Relaxed point defects in Bi2Sn2O7 (Fd-3m)

Each is one defect in a periodic cell, named by the atoms that it adds and removes. Nearby atoms may have rearranged, and its site needn't be the most stable one. Unless it was free, the lattice is the bulk crystal's, which may come from another functional.

O in place of one Sn atom (Bi16O57Sn15, charge -2), loosely relaxed in r2SCAN:
88
Lattice="0 10.6253 0 -10.6253 0 0 0 0 10.6253" pbc="T T T"
Sn -10.579 5.318 0
Sn -7.994 7.953 0.009
Sn -5.338 10.623 0
Bi -2.454 7.966 0.214
Bi -7.897 2.867 0.26
O -1.273 3.93 0.858
O -6.622 9.27 0.857
O -3.933 9.774 1.233
O -9.337 1.326 1.255
O -6.141 1.401 1.261
O -4 3.491 1.283
O -9.199 4.523 1.332
O -4.001 6.623 1.296
O -7.109 6.661 1.344
O -0.796 6.718 1.262
O -1.895 1.403 1.412
O -9.245 8.821 1.4
O -1.392 9.227 1.805
O -6.685 3.94 1.933
Bi -0.275 2.507 2.524
Bi -5.561 7.914 2.493
Sn -2.693 10.559 2.643
Sn -5.3 2.605 2.676
Bi -2.905 5.059 2.707
Sn -7.907 5.372 2.729
Sn -0.003 7.983 2.67
Bi -8.186 10.599 2.796
O -4.109 1.119 3.475
O -9.401 6.576 3.488
O -1.329 0.818 3.928
O -4.203 3.773 3.889
O -1.362 3.894 3.916
O -6.671 6.484 3.917
O -9.84 9.432 3.895
O -6.653 9.358 3.904
O -1.29 7.167 4.024
O -3.492 9.237 4.018
O -6.604 1.85 4.065
O -8.728 4.148 4.132
O -9.246 1.321 4.493
O -3.707 6.313 4.673
Bi -10.524 5.327 5.084
Bi -5.195 10.57 5.147
Sn -7.958 2.701 5.342
Sn -0.013 0.042 5.351
Bi -2.667 2.73 5.398
Bi -7.758 7.834 5.387
Sn -2.597 7.976 5.351
O -4.529 5.68 5.681
O -1.281 9.282 6.181
O -3.752 4.684 6.377
O -6.727 3.905 6.468
O -9.358 6.585 6.499
O -4.066 1.34 6.62
O -0.867 1.379 6.599
O -9.386 3.516 6.615
O -4.032 8.726 6.585
O -7.173 1.344 6.685
O -9.361 9.774 6.684
O -6.561 6.714 6.82
O -1.73 6.747 6.76
O -6.639 9.332 7.066
O -1.457 3.91 7.155
Bi -7.954 5.22 7.814
Bi -0.08 7.971 7.816
Bi -5.635 2.525 7.885
Sn -5.376 7.973 7.929
Sn -7.977 10.585 7.933
Sn -0.041 2.664 7.959
Sn -2.583 5.365 7.999
Bi -2.849 0.007 8.128
O -9.389 1.234 8.749
O -4.089 6.558 8.695
O -6.637 0.831 9.245
O -4.509 9.38 9.174
O -1.339 1.759 9.311
O -6.666 4 9.342
O -3.478 4.052 9.288
O -1.32 6.173 9.345
O -1.352 9.282 9.252
O -9.847 3.905 9.354
O -6.514 7.193 9.446
O -8.779 9.361 9.368
O -3.924 1.264 9.783
O -9.291 6.664 9.796
Bi -10.441 0.05 10.35
Bi -5.186 5.433 10.355
Sn -2.672 2.678 10.58

O in place of one Sn atom (Bi16O57Sn15, charge -4), loosely relaxed in r2SCAN:
88
Lattice="0 10.6253 0 -10.6253 0 0 0 0 10.6253" pbc="T T T"
Sn -5.358 0.037 0.023
Sn -10.597 5.367 0.012
Bi -5.289 5.134 0.063
Bi -10.522 10.31 0.122
O -1.255 3.899 0.739
O -6.695 9.351 0.839
O -4.093 3.493 1.156
O -9.322 1.232 1.29
O -1.855 1.427 1.341
O -4.081 6.603 1.294
O -0.828 6.636 1.339
O -7.16 6.66 1.315
O -9.375 8.776 1.255
O -3.921 9.828 1.261
O -6.154 1.34 1.407
O -9.294 4.468 1.352
O -1.29 9.343 1.792
O -6.535 4.13 1.88
Bi -0.194 2.678 2.395
Sn -2.644 0.01 2.633
Sn -5.278 2.721 2.652
Sn -7.974 5.348 2.665
Sn -0.023 7.949 2.663
Bi -7.867 0.226 2.804
Bi -2.773 5.496 2.849
Bi -5.452 7.785 2.753
O -3.988 1.331 3.455
O -9.342 6.633 3.511
O -4.148 3.942 3.83
O -1.238 0.851 3.883
O -1.306 3.958 3.884
O -6.737 6.414 3.923
O -9.796 9.325 3.915
O -6.66 1.944 3.955
O -1.323 7.135 4
O -6.672 9.307 4.026
O -8.748 4.098 4.082
O -3.462 9.449 4.071
O -3.932 6.806 4.166
O -9.19 1.293 4.492
Bi -2.82 2.624 5.03
Bi -7.947 7.788 5.213
Sn -7.956 2.704 5.349
Bi -10.56 5.123 5.312
Sn -2.664 7.983 5.273
Sn -10.597 10.617 5.274
Bi -5.22 10.394 5.439
O -1.367 9.348 6.137
O -9.467 3.472 6.51
O -6.78 3.914 6.491
O -4.107 8.712 6.537
O -3.947 1.201 6.594
O -7.138 1.302 6.623
O -4.031 3.678 6.585
O -4.08 5.134 6.583
O -9.339 6.516 6.601
O -0.82 1.268 6.687
O -6.489 6.806 6.701
O -1.778 6.783 6.696
O -9.339 9.791 6.672
O -1.313 4.102 7.102
O -6.527 9.455 7.214
Bi -5.528 2.58 7.811
Bi -2.455 0.201 7.937
Sn -0.056 2.718 7.939
Bi -7.743 5.436 7.853
Bi -0.1 7.853 7.924
Sn -2.634 5.391 7.983
Sn -5.363 7.95 7.969
Sn -8.017 10.622 7.955
O -9.27 1.439 8.756
O -3.916 6.778 8.848
O -1.436 1.852 9.169
O -1.251 6.192 9.247
O -6.654 3.904 9.325
O -3.498 4.112 9.312
O -6.623 7.105 9.327
O -1.352 9.217 9.287
O -8.839 9.356 9.344
O -6.775 0.855 9.383
O -9.817 3.93 9.353
O -4.531 9.256 9.357
O -3.98 1.285 9.767
O -9.313 6.704 9.776
Bi -8.154 2.601 10.415
Sn -2.706 2.677 10.544
Bi -2.928 8.079 10.536
Sn -7.942 7.981 10.61

O in place of one Sn atom (Bi16O57Sn15, charge -6), relaxed in r2SCAN:
88
Lattice="0 10.6253 0 -10.6253 0 0 0 0 10.6253" pbc="T T T"
Bi -2.773 8.134 0.059
Bi -7.77 2.688 0.201
O -1.242 3.867 0.811
O -6.698 9.364 0.814
O -9.341 1.272 1.209
O -0.86 6.639 1.229
O -3.925 9.83 1.215
O -6.125 1.44 1.262
O -4.019 3.524 1.271
O -9.263 4.467 1.316
O -7.145 6.622 1.323
O -4.034 6.686 1.313
O -1.861 1.385 1.381
O -9.247 8.743 1.405
O -1.402 9.231 1.801
O -6.687 3.956 1.897
Bi -0.215 2.588 2.507
Sn -0.085 7.905 2.621
Sn -5.263 2.703 2.686
Sn -7.998 5.342 2.691
Bi -8.236 10.395 2.684
Sn -2.655 10.582 2.659
Bi -2.829 5.372 2.796
Bi -5.476 7.745 2.779
O -4.064 1.215 3.42
O -9.455 6.554 3.481
O -1.271 0.824 3.895
O -4.185 3.924 3.916
O -1.297 3.995 3.897
O -6.766 6.388 3.942
O -9.9 9.338 3.877
O -1.375 7.098 4.003
O -6.765 9.284 3.98
O -3.535 9.348 4.038
O -6.54 1.919 4.057
O -8.735 4.031 4.059
O -3.966 6.74 4.068
O -9.253 1.256 4.471
Bi -5.248 0.023 5.099
Bi -10.578 5.305 5.223
Sn -7.97 2.624 5.32
Sn -0.034 10.615 5.322
Bi -2.792 2.878 5.381
Sn -2.793 7.863 5.371
Bi -7.8 7.82 5.488
O -1.47 9.33 6.126
O -6.747 3.846 6.444
O -4.017 1.312 6.452
O -7.144 1.229 6.607
O -9.376 3.437 6.586
O -9.269 6.493 6.644
O -1.426 6.634 6.577
O -4.085 9.169 6.595
O -9.358 9.749 6.633
O -0.886 1.288 6.665
O -3.861 6.742 6.734
O -3.947 4.05 6.804
O -6.511 6.628 6.767
O -1.356 4.021 7.063
O -6.692 9.181 7.162
Bi -5.409 2.658 7.771
Bi -7.827 5.204 7.848
Sn -2.745 5.406 7.846
Bi -2.696 10.55 7.754
Sn -0.056 2.689 7.937
Sn -5.229 7.845 7.879
Sn -7.985 10.56 7.925
Bi -0.04 7.722 8.02
O -9.411 1.228 8.725
O -1.26 6.137 9.163
O -3.965 6.64 9.159
O -1.38 9.253 9.164
O -6.753 0.807 9.324
O -1.306 1.809 9.326
O -9.821 3.935 9.291
O -6.537 3.907 9.337
O -4.464 9.263 9.263
O -3.418 4.134 9.388
O -6.552 7.098 9.355
O -8.839 9.332 9.356
O -3.994 1.328 9.767
O -9.331 6.685 9.801
Bi -10.544 0.094 10.297
Bi -5.145 5.338 10.526
Sn -5.343 0.012 10.578
Sn -2.697 2.657 10.589
Sn -10.619 5.279 10.597
Sn -7.928 7.952 10.606

O in place of one Sn atom (Bi16O57Sn15, charge +5, atomic moments summing to 0.9 μB), loosely relaxed in r2SCAN:
88
Lattice="0 10.6253 0 -10.6253 0 0 0 0 10.6253" pbc="T T T"
Sn -5.311 0.051 0.05
Sn -2.663 2.623 0.009
Bi -2.72 8.168 0.156
Bi -7.796 2.677 0.368
O -1.267 3.898 0.84
O -6.626 9.2 0.862
O -7.028 6.615 1.115
O -9.157 4.447 1.178
O -0.92 6.59 1.222
O -9.386 1.236 1.332
O -3.998 3.563 1.301
O -9.289 8.697 1.323
O -6.118 1.397 1.395
O -1.866 1.38 1.437
O -4.066 9.7 1.432
O -4.117 6.825 1.706
O -1.427 9.214 1.725
O -6.633 3.98 1.895
Bi -5.715 7.955 2.411
Bi -0.252 2.365 2.625
Bi -2.549 5.319 2.631
Sn -7.979 5.38 2.586
Sn -0.103 7.887 2.604
Sn -5.212 2.73 2.728
Bi -8.292 10.43 2.701
Sn -2.639 10.561 2.684
O -9.58 6.401 3.361
O -3.948 1.288 3.518
O -6.853 6.713 3.674
O -1.125 0.694 3.84
O -4.09 4.038 3.93
O -1.621 7.089 3.856
O -9.769 9.205 3.913
O -6.428 9.334 3.856
O -8.572 4.154 4.136
O -3.495 9.377 4.106
O -1.408 3.861 4.155
O -6.338 2.055 4.267
O -9.13 1.215 4.398
O -4.321 6.794 4.653
Bi -5.088 0.153 5.086
Bi -10.262 5.122 5.184
Sn -10.554 10.585 5.322
Sn -7.93 2.638 5.353
O -5.155 6.039 5.413
Sn -2.654 8.038 5.36
Bi -2.938 3.227 5.493
Bi -7.846 8.118 5.498
O -1.144 9.141 6.128
O -9.595 3.275 6.326
O -5.873 6.762 6.309
O -3.804 1.589 6.414
O -9.101 9.783 6.516
O -0.894 1.136 6.685
O -7.043 1.384 6.728
O -8.955 6.4 6.706
O -1.955 6.658 6.704
O -7.042 4.044 6.841
O -4.109 4.36 6.789
O -3.864 8.928 6.761
O -1.514 3.854 7.062
O -6.658 9.157 7.143
Bi -0.326 7.755 7.844
Sn -0.039 2.577 7.87
Bi -5.564 2.732 7.896
Bi -2.598 0.157 7.964
Sn -2.729 5.277 8.021
Sn -5.189 8.029 8.009
Sn -7.899 10.618 7.964
Bi -8.045 5.306 8.251
O -9.38 1.218 8.734
O -4.076 6.564 8.868
O -9.708 4.052 9.019
O -6.789 7.003 8.962
O -1.236 6.054 9.165
O -1.408 9.206 9.162
O -1.324 1.801 9.278
O -8.783 9.354 9.338
O -6.648 0.845 9.352
O -3.53 4.024 9.418
O -6.694 4.131 9.466
O -4.527 9.212 9.481
O -9.234 6.508 9.718
O -3.878 1.218 9.827
Bi -10.43 10.618 10.311
Sn -7.997 7.928 10.51
Bi -5.087 5.232 10.617
Sn -0.001 5.23 10.594

O in place of one Sn atom (Bi16O57Sn15, charge +3, atomic moments summing to 0.9 μB), loosely relaxed in r2SCAN:
88
Lattice="0 10.6253 0 -10.6253 0 0 0 0 10.6253" pbc="T T T"
Sn -5.327 0.055 0.039
Sn -2.665 2.621 0.005
Bi -2.725 8.21 0.156
Bi -7.793 2.703 0.415
O -1.27 3.933 0.78
O -6.641 9.27 0.852
O -9.156 4.458 1.189
O -7.004 6.608 1.174
O -0.887 6.597 1.212
O -9.386 1.255 1.311
O -3.981 3.569 1.307
O -3.922 9.817 1.282
O -6.085 1.411 1.403
O -1.85 1.414 1.447
O -3.877 6.587 1.434
O -9.259 8.668 1.352
O -1.392 9.223 1.748
O -6.651 3.968 1.961
Bi -2.449 5.304 2.497
Sn -8.003 5.395 2.618
Bi -5.603 7.877 2.573
Sn -0.099 7.894 2.621
Bi -8.223 10.371 2.648
Bi -0.203 2.33 2.662
Sn -5.192 2.739 2.748
Sn -2.641 10.578 2.671
O -9.657 6.357 3.371
O -3.947 1.287 3.531
O -1.098 0.651 3.814
O -6.973 6.683 3.771
O -1.652 7.132 3.818
O -4.097 4.042 3.941
O -9.721 9.185 3.939
O -8.639 4.114 4.124
O -6.662 9.396 4.059
O -3.539 9.375 4.062
O -1.356 3.658 4.248
O -6.346 2.041 4.268
O -9.152 1.237 4.389
O -4.35 6.795 4.648
Bi -5.156 0.146 5.104
Bi -10.322 5.063 5.207
Sn -2.667 8.047 5.324
Sn -10.544 10.597 5.323
Sn -7.936 2.64 5.351
O -5.168 6.03 5.424
Bi -7.885 8.099 5.424
Bi -2.966 3.234 5.505
O -1.153 9.149 6.08
O -5.896 6.763 6.313
O -3.853 1.624 6.448
O -9.588 3.258 6.365
O -9.144 9.81 6.557
O -0.924 1.151 6.673
O -7.054 1.37 6.721
O -1.944 6.679 6.679
O -3.871 8.912 6.733
O -7.038 4.036 6.798
O -4.094 4.414 6.805
O -9.074 6.288 6.758
O -1.512 3.867 7.1
O -6.653 9.185 7.134
Bi -0.295 7.798 7.806
Sn -0.06 2.569 7.887
Bi -5.605 2.72 7.917
Bi -2.628 0.161 7.964
Sn -2.701 5.316 8.026
Sn -5.209 8.034 7.991
Sn -7.904 10.601 7.974
Bi -8.056 5.283 8.252
O -9.392 1.209 8.739
O -4.057 6.598 8.868
O -9.732 4.038 9.043
O -6.775 7.005 8.962
O -1.197 6.111 9.144
O -1.361 9.268 9.1
O -6.651 0.877 9.33
O -1.337 1.772 9.285
O -6.772 4.092 9.44
O -3.477 4.072 9.437
O -8.776 9.336 9.356
O -4.53 9.254 9.422
O -9.187 6.516 9.742
O -3.93 1.284 9.781
Bi -10.422 10.612 10.317
Sn -7.924 7.932 10.55
Sn -10.598 5.254 10.573
Bi -5.05 5.267 10.621

O in place of one Sn atom (Bi16O57Sn15, charge -1, atomic moments summing to 0.9 μB), loosely relaxed in r2SCAN:
88
Lattice="0 10.6253 0 -10.6253 0 0 0 0 10.6253" pbc="T T T"
Sn -7.971 7.96 0.02
Sn -5.333 10.621 0.011
Bi -2.455 7.978 0.205
Bi -7.881 2.864 0.312
O -1.251 3.939 0.831
O -6.64 9.309 0.917
O -9.312 1.339 1.242
O -0.76 6.733 1.224
O -3.926 9.763 1.227
O -6.124 1.419 1.257
O -3.977 3.493 1.297
O -9.177 4.52 1.312
O -4.017 6.624 1.273
O -1.887 1.398 1.403
O -7.098 6.666 1.372
O -9.238 8.811 1.403
O -1.389 9.221 1.797
O -6.683 3.93 1.958
Bi -0.269 2.471 2.548
Bi -5.555 7.907 2.533
Sn -2.688 10.554 2.638
Sn -5.281 2.605 2.684
Bi -2.902 5.052 2.675
Sn -7.906 5.37 2.743
Sn -0.007 7.977 2.665
Bi -8.182 10.537 2.764
O -4.095 1.118 3.478
O -9.411 6.566 3.489
O -1.305 0.804 3.901
O -4.195 3.788 3.89
O -1.364 3.889 3.916
O -9.828 9.409 3.896
O -6.677 6.481 3.951
O -1.293 7.149 4.016
O -3.494 9.233 4.005
O -6.679 9.334 3.954
O -6.566 1.84 4.088
O -8.74 4.134 4.126
O -9.249 1.32 4.481
O -3.724 6.318 4.664
Bi -10.567 5.338 5.042
Bi -5.221 10.605 5.143
Sn -0.005 0.037 5.339
Sn -7.957 2.685 5.324
Sn -2.611 7.975 5.34
Bi -2.704 2.763 5.402
Bi -7.757 7.808 5.435
O -4.549 5.687 5.667
O -1.274 9.27 6.167
O -3.771 4.708 6.38
O -6.76 3.909 6.483
O -0.875 1.37 6.579
O -9.373 3.502 6.625
O -9.336 6.502 6.552
O -4.036 8.72 6.587
O -7.167 1.336 6.688
O -4.136 1.403 6.653
O -1.728 6.743 6.741
O -9.355 9.763 6.675
O -6.634 6.669 6.95
O -1.464 3.906 7.131
O -6.647 9.303 7.056
Bi -8.07 5.133 7.801
Bi -0.116 7.996 7.802
Bi -5.652 2.517 7.911
Sn -0.058 2.642 7.937
Sn -5.363 7.976 7.941
Sn -7.978 10.572 7.933
Sn -2.57 5.365 7.999
Bi -2.877 0.026 8.121
O -9.394 1.228 8.737
O -4.059 6.575 8.712
O -6.632 0.815 9.243
O -1.359 9.297 9.227
O -4.494 9.405 9.167
O -1.328 1.758 9.314
O -9.824 3.95 9.266
O -6.8 4.129 9.282
O -3.47 4.051 9.277
O -1.278 6.192 9.316
O -8.781 9.353 9.376
O -6.402 7.285 9.549
O -9.172 6.594 9.746
O -3.926 1.277 9.784
Bi -10.444 0.072 10.342
Bi -5.191 5.491 10.351
Sn -2.661 2.689 10.578
Sn -10.555 5.32 10.604

O in place of one Sn atom (Bi16O57Sn15, charge -3, atomic moments summing to 0.9 μB), loosely relaxed in r2SCAN:
88
Lattice="0 10.6253 0 -10.6253 0 0 0 0 10.6253" pbc="T T T"
Sn -5.35 0.042 0.009
Sn -10.594 5.384 0.024
Bi -5.26 5.125 0.052
Bi -10.52 10.318 0.125
O -1.249 3.908 0.753
O -6.699 9.373 0.817
O -4.095 3.492 1.151
O -3.912 9.831 1.233
O -9.323 1.251 1.291
O -1.85 1.431 1.349
O -9.283 4.469 1.345
O -4.054 6.568 1.298
O -7.15 6.678 1.331
O -9.37 8.788 1.261
O -6.157 1.337 1.393
O -0.824 6.635 1.362
O -1.284 9.35 1.794
O -6.544 4.131 1.864
Bi -0.184 2.69 2.391
Sn -5.296 2.724 2.639
Sn -2.651 10.623 2.615
Sn -7.968 5.353 2.667
Sn -0.016 7.957 2.673
Bi -7.865 0.216 2.786
Bi -5.447 7.763 2.753
Bi -2.762 5.497 2.867
O -3.988 1.329 3.437
O -9.32 6.654 3.516
O -4.149 3.917 3.831
O -1.309 0.889 3.929
O -6.669 1.936 3.945
O -1.339 3.881 3.947
O -6.721 6.398 3.932
O -9.818 9.348 3.918
O -1.32 7.138 4.004
O -6.675 9.282 4.007
O -8.76 4.107 4.078
O -3.472 9.439 4.053
O -3.927 6.785 4.192
O -9.21 1.303 4.485
Bi -2.83 2.545 4.976
Bi -7.939 7.768 5.207
Sn -10.607 0.007 5.281
Sn -7.966 2.708 5.333
Bi -10.567 5.113 5.342
Sn -2.658 7.994 5.271
Bi -5.229 10.367 5.425
O -1.379 9.362 6.143
O -9.47 3.472 6.513
O -6.779 3.888 6.494
O -4.12 8.712 6.523
O -3.971 1.204 6.585
O -7.153 1.304 6.625
O -4.02 3.71 6.601
O -4.077 5.097 6.572
O -9.326 6.491 6.613
O -0.839 1.295 6.679
O -6.463 6.78 6.701
O -1.789 6.782 6.697
O -9.367 9.797 6.684
O -1.301 4.129 7.139
O -6.55 9.443 7.195
Bi -5.589 2.492 7.82
Bi -2.462 0.209 7.939
Sn -0.054 2.718 7.949
Bi -7.727 5.434 7.852
Bi -0.077 7.876 7.925
Sn -2.598 5.423 8.02
Sn -5.37 7.96 7.968
Sn -8.032 10.615 7.951
O -9.261 1.446 8.764
O -3.928 6.77 8.829
O -1.427 1.846 9.181
O -6.718 0.888 9.307
O -6.608 3.835 9.299
O -3.468 4.14 9.324
O -1.246 6.242 9.281
O -6.624 7.113 9.326
O -1.351 9.226 9.281
O -4.519 9.266 9.338
O -8.838 9.362 9.348
O -9.816 3.938 9.364
O -3.994 1.317 9.749
O -9.308 6.71 9.776
Bi -8.184 2.648 10.437
Sn -2.697 2.683 10.546
Bi -2.918 8.08 10.531
Sn -7.938 7.984 10.616

O in place of one Sn atom (Bi16O57Sn15, charge -5, atomic moments summing to 0.9 μB), loosely relaxed in r2SCAN:
88
Lattice="0 10.6253 0 -10.6253 0 0 0 0 10.6253" pbc="T T T"
Bi -2.772 8.182 0.084
Bi -7.78 2.736 0.223
O -1.234 3.854 0.821
O -6.706 9.379 0.824
O -9.337 1.283 1.199
O -0.846 6.636 1.233
O -3.923 9.849 1.217
O -6.128 1.454 1.273
O -4.022 3.541 1.269
O -9.232 4.473 1.316
O -7.138 6.634 1.335
O -4.015 6.695 1.287
O -1.877 1.387 1.4
O -9.253 8.743 1.406
O -1.432 9.212 1.809
O -6.683 3.966 1.916
Bi -0.237 2.551 2.516
Sn -0.087 7.903 2.623
Sn -5.258 2.712 2.687
Sn -7.987 5.357 2.699
Bi -8.232 10.396 2.657
Sn -2.664 10.582 2.673
Bi -2.818 5.359 2.782
Bi -5.486 7.75 2.763
O -4.079 1.211 3.434
O -9.461 6.545 3.488
O -1.264 0.825 3.887
O -4.176 3.924 3.919
O -1.295 3.987 3.903
O -9.895 9.347 3.862
O -6.767 6.405 3.956
O -1.371 7.105 4.011
O -6.759 9.288 3.974
O -3.554 9.351 4.043
O -6.516 1.925 4.085
O -8.734 4.073 4.098
O -3.972 6.725 4.079
O -9.248 1.278 4.465
Bi -5.282 0.054 5.09
Bi -10.531 5.256 5.195
Sn -0.014 0.004 5.316
Sn -7.968 2.632 5.329
Sn -2.777 7.889 5.321
Bi -2.796 2.858 5.381
Bi -7.825 7.833 5.481
O -1.466 9.361 6.074
O -4.019 1.278 6.466
O -6.751 3.849 6.463
O -7.14 1.237 6.607
O -9.39 3.444 6.577
O -9.29 6.479 6.641
O -3.99 6.598 6.58
O -9.338 9.759 6.618
O -0.875 1.286 6.672
O -1.587 6.705 6.651
O -4.009 9.026 6.655
O -3.952 4.035 6.817
O -6.507 6.643 6.773
O -1.351 4.017 7.058
O -6.669 9.211 7.139
Bi -2.653 10.537 7.728
Bi -5.435 2.618 7.795
Sn -0.054 2.691 7.945
Bi -7.832 5.201 7.863
Sn -2.721 5.352 7.854
Sn -5.276 7.883 7.909
Sn -7.982 10.561 7.92
Bi -0.05 7.692 8.052
O -9.411 1.224 8.711
O -3.941 6.656 9.004
O -1.232 6.086 9.16
O -1.366 9.247 9.161
O -6.747 0.812 9.308
O -1.306 1.807 9.328
O -9.807 3.927 9.298
O -6.515 3.923 9.347
O -4.497 9.267 9.29
O -3.394 4.151 9.41
O -6.547 7.113 9.368
O -8.827 9.329 9.351
O -4.002 1.345 9.777
O -9.328 6.688 9.815
Bi -10.524 0.09 10.279
Bi -5.109 5.341 10.491
Sn -5.353 0.032 10.582
Sn -2.694 2.65 10.597
Sn -10.608 5.266 10.613
Sn -7.928 7.957 10.616

Bi in place of one O atom (Bi17O55Sn16, charge +1), loosely relaxed in r2SCAN:
88
Lattice="0 10.6253 0 -10.6253 0 0 0 0 10.6253" pbc="T T T"
Bi -6.476 2.675 -0.001
Sn -2.659 2.663 0.042
Sn -0.085 5.435 0.011
Sn -7.961 7.938 0.029
Sn -5.231 10.382 0.048
Bi -10.456 10.259 0.149
Bi -9.291 2.481 0.192
Bi -2.578 7.983 0.162
O -1.431 4.108 0.818
O -6.662 9.245 0.957
O -4.019 6.546 1.203
O -9.335 4.56 1.265
O -7.116 6.605 1.349
O -0.912 6.731 1.342
O -9.344 8.707 1.342
O -1.78 1.374 1.416
O -3.884 9.608 1.351
O -3.903 3.378 1.521
O -5.881 1.072 1.581
O -1.275 9.299 1.848
O -6.608 3.825 2.01
Bi -2.732 5.072 2.505
Bi -7.745 0.122 2.618
Sn -7.969 5.22 2.617
Sn -2.668 10.612 2.642
Bi -5.469 7.711 2.699
Sn -0.002 7.939 2.753
Bi -0.109 2.306 2.896
Sn -5.226 2.609 2.907
O -9.347 6.516 3.463
O -3.931 1.257 3.67
O -1.257 0.732 3.949
O -1.334 3.84 3.855
O -6.618 6.109 3.894
O -6.708 1.712 4.003
O -8.847 3.954 3.983
O -6.558 9.285 3.962
O -4.37 4.005 4.084
O -1.284 7.061 4.073
O -9.748 9.231 4.061
O -3.429 9.349 4.06
O -4.035 6.684 4.434
O -9.355 1.296 4.511
Bi -10.522 5.364 5.022
Sn -8.028 2.617 5.311
Sn -5.329 5.39 5.31
Sn -2.676 7.919 5.302
Bi -5.046 10.449 5.28
Sn -0.006 10.548 5.368
Bi -2.635 2.733 5.47
Bi -8 8.189 5.485
O -6.558 3.888 5.979
O -1.296 9.195 6.186
O -9.548 6.809 6.435
O -0.898 1.335 6.56
O -9.302 3.544 6.629
O -6.228 6.691 6.59
O -4.05 8.801 6.558
O -3.995 1.378 6.693
O -4.061 4.468 6.682
O -9.259 9.786 6.68
O -7.188 1.44 6.771
O -1.929 6.685 6.753
O -1.468 3.944 7.043
O -6.715 9.316 7.155
Bi -5.502 2.815 7.606
Bi -0.317 7.935 7.801
Sn -0.075 2.67 7.858
Sn -5.345 7.996 7.901
Sn -2.682 5.261 8.026
Bi -8.39 5.353 8.008
Sn -7.978 0.044 8.055
Bi -2.712 0.21 8.261
O -9.417 1.323 8.746
O -4.109 6.568 8.743
O -6.839 4.212 8.945
O -10.067 4.252 9.042
O -1.47 1.912 9.178
O -1.434 6.267 9.326
O -4.391 9.215 9.262
O -6.569 0.684 9.413
O -3.563 4.024 9.401
O -6.577 7.215 9.352
O -8.797 9.377 9.445
O -1.312 9.396 9.403
O -9.276 6.638 9.787
O -3.875 1.155 9.96
Bi -5.292 5.556 10.288

Bi in place of one O atom (Bi17O55Sn16, charge +3), loosely relaxed in r2SCAN:
88
Lattice="0 10.6253 0 -10.6253 0 0 0 0 10.6253" pbc="T T T"
Sn -2.679 2.689 0.043
Sn -0.1 5.412 0.044
Sn -7.992 7.904 0.002
Bi -9.092 2.588 0.098
Bi -10.413 10.276 0.086
Sn -5.266 10.369 0.077
Bi -2.554 7.999 0.241
O -1.294 3.947 0.898
O -6.62 9.125 0.923
O -9.303 4.535 1.245
O -7.122 6.58 1.338
O -4.084 6.652 1.285
O -0.949 6.711 1.335
O -9.404 8.663 1.259
O -1.862 1.383 1.437
O -3.9 9.607 1.368
O -3.944 3.412 1.503
O -5.937 1.098 1.552
O -1.308 9.289 1.845
O -6.683 3.736 1.988
Bi -0.316 2.463 2.641
Sn -7.951 5.201 2.634
Bi -5.582 7.8 2.588
Bi -2.899 5.164 2.688
Sn -0.005 7.929 2.722
Sn -2.682 10.596 2.68
Bi -7.876 0.25 2.854
Sn -5.241 2.594 2.896
O -9.362 6.497 3.431
O -3.955 1.253 3.692
O -1.366 3.859 3.833
O -1.275 0.815 3.95
O -6.624 6.132 3.889
O -6.745 9.48 3.887
O -6.705 1.727 4.048
O -8.85 3.986 4.025
O -4.412 4.031 4.043
O -1.283 7.06 4.048
O -9.719 9.266 3.985
O -3.447 9.347 4.083
O -3.965 6.614 4.423
O -9.249 1.232 4.49
Bi -10.497 5.355 5.012
Sn -5.345 5.411 5.298
Sn -2.662 7.911 5.294
Bi -5.025 10.458 5.304
Sn -10.622 10.561 5.316
Sn -8.061 2.644 5.353
Bi -2.522 2.612 5.469
Bi -8.013 8.204 5.483
O -6.574 3.91 5.977
O -1.266 9.188 6.144
O -9.513 6.827 6.433
O -0.867 1.336 6.537
O -4.056 8.764 6.548
O -6.278 6.668 6.615
O -3.943 1.303 6.677
O -9.326 3.561 6.682
O -4.076 4.487 6.672
O -1.908 6.68 6.745
O -9.261 9.79 6.663
O -7.19 1.464 6.794
O -1.461 3.912 7.09
O -6.714 9.313 7.147
Bi -5.46 2.854 7.544
Bi -0.31 7.919 7.77
Sn -0.085 2.637 7.881
Sn -5.347 7.994 7.901
Sn -7.965 0.048 8.043
Sn -2.689 5.262 8.002
Bi -8.242 5.411 7.985
Bi -2.756 0.169 8.326
O -9.408 1.326 8.786
O -4.089 6.594 8.75
O -6.695 4.269 8.892
O -1.46 1.871 9.224
O -4.417 9.25 9.247
O -9.916 3.984 9.292
O -1.372 6.159 9.288
O -6.631 7.165 9.293
O -3.55 4.05 9.415
O -8.809 9.365 9.415
O -6.632 0.68 9.483
O -1.248 9.406 9.487
O -9.273 6.564 9.756
O -3.91 1.169 9.968
Bi -5.26 5.593 10.29
Bi -6.258 2.689 10.58
